Relaxed structures from a DFT study of the gas-phase ligand exchange Ir(CH2CHCH2)(CO)3 + AlCl3 → IrCl(CO)3 + Al(CH2CHCH2)Cl2

They can include metastable forms and fragments. Learned potentials proposed many of the starting structures.

A free molecule (6 C, 5 H, 1 Ir and 3 O atoms, singlet), relaxed in ωB97X-D3(BJ):
15
pbc="F F F"
Ir 0.101 0.558 0.306
C -1.347 -0.987 -0.24
H -2.356 -0.675 -0.528
H -1.318 -1.816 0.474
C -0.294 -0.886 -1.212
H -0.451 -0.512 -2.226
C 1.007 -1.175 -0.675
H 1.883 -1.012 -1.31
H 1.107 -2.01 0.026
C 0.396 0.003 2.169
O 0.567 -0.313 3.25
C -1.224 1.952 0.32
O -2.041 2.751 0.317
C 1.547 1.729 -0.18
O 2.424 2.393 -0.49

The reactants' complex (1 Al, 6 C, 3 Cl, 5 H, 1 Ir and 3 O atoms, singlet), relaxed in ωB97X-D3(BJ):
19
pbc="F F F"
Ir 0.072 0.284 0.643
C -1.332 -1.366 0.227
H -2.278 -1.115 -0.261
H -1.413 -1.99 1.121
C -0.177 -1.481 -0.601
H -0.242 -1.323 -1.68
C 1.09 -1.582 0.048
H 1.983 -1.494 -0.576
H 1.189 -2.222 0.929
C 0.167 -0.256 2.594
O 0.224 -0.535 3.689
C -1.288 1.659 0.767
O -2.126 2.414 0.872
C 1.656 1.396 0.55
O 2.621 1.989 0.522
Al -0.022 1.23 -1.794
Cl 0.18 3.342 -1.625
Cl 1.62 0.366 -2.845
Cl -1.926 0.685 -2.582
